Relaxed structures: AcMnOTe2

One point defect at a time was put into AcMnOTe2: O vacancy; H interstitial. The perfect cell has 30 atoms. Its lattice was held, and the atoms relaxed.

AcMnOTe2 (C2/m), spin-polarized, not the ground state, relaxed in PBEsol:
{"group": "C2/m", "cell": {"a": 12.074, "b": 4.16, "c": 9.154, "beta": 90.69}, "sites": [["Ac", "4i", 0.2235, 0, 0.6769], ["Mn", "2a", 0, 0, 0], ["Mn", "2d", 0, 0.5, 0.5], ["O", "4i", 0.1627, 0.5, 0.5514], ["Te", "4i", 0.0505, 0, 0.2912], ["Te", "4i", 0.1433, 0.5, 0.9732]]}

A neutral O vacancy in AcMnOTe2 (C2/m), 30-atom cell, spin-polarized, not the ground state, relaxed in PBEsol:
29
Lattice="6.0372 6.2396 0.0068 -6.0372 6.2396 -0.0068 -0.1209 0 9.1535" pbc="T T T"
Mn -6.028 6.24 0.006
Te -1.724 2.098 0.239
Te -1.724 10.381 0.239
Te -1.797 6.24 0.33
Te 0.497 4.238 2.719
Te -5.419 6.24 2.655
Te 0.497 8.241 2.719
Ac -2.814 4.034 2.899
Ac 3.33 6.24 2.934
Ac -2.814 8.445 2.899
O -2.043 2.071 4.077
O -2.043 10.408 4.077
Mn -0.044 2.073 4.57
Mn 0.165 6.24 4.643
Mn -0.044 10.406 4.57
O -4.082 4.211 5.042
O -4.082 8.268 5.042
O 2.065 6.24 5.089
Ac 2.655 4.137 6.214
Ac 2.655 8.342 6.214
Te -0.714 4.255 6.375
Ac -3.504 6.24 6.351
Te -0.714 8.224 6.375
Te 5.323 6.24 6.509
Te 1.567 2.138 8.91
Te 1.624 6.24 8.889
Te 1.567 10.341 8.91
Mn -0.162 4.222 9.129
Mn -0.162 8.257 9.129

A neutral H interstitial in AcMnOTe2 (C2/m), 30-atom cell, spin-polarized, not the ground state, relaxed in PBEsol:
31
Lattice="6.0372 6.2396 0.0068 -6.0372 6.2396 -0.0068 -0.1209 0 9.1535" pbc="T T T"
Mn -0.066 4.205 0.03
Mn -0.066 8.224 0.03
Te -1.7 2.029 0.253
Te -1.819 6.215 0.288
Te -1.7 10.4 0.253
Te -5.456 6.215 2.647
Te 0.556 4.157 2.695
Te 0.556 8.273 2.695
Ac -2.749 4.13 2.983
Ac 3.302 6.215 2.97
Ac -2.749 8.299 2.983
O -2.028 2.047 4.125
O -2.04 6.215 4.131
O -2.028 10.382 4.125
Mn -0.067 2.057 4.592
Mn -0.077 6.215 4.6
Mn -0.067 10.373 4.592
O 1.892 2.057 5.073
O 1.887 6.215 5.065
O 1.892 10.372 5.073
Ac 2.607 4.143 6.215
Ac -3.44 6.215 6.216
Ac 2.607 8.287 6.215
Te -0.713 4.148 6.51
Te 5.337 6.215 6.515
Te -0.713 8.281 6.51
H -4.588 6.215 8.56
Te 1.618 6.215 8.93
Te 1.573 2.217 8.979
Te 1.573 10.212 8.979
Mn -6.06 6.215 9.124
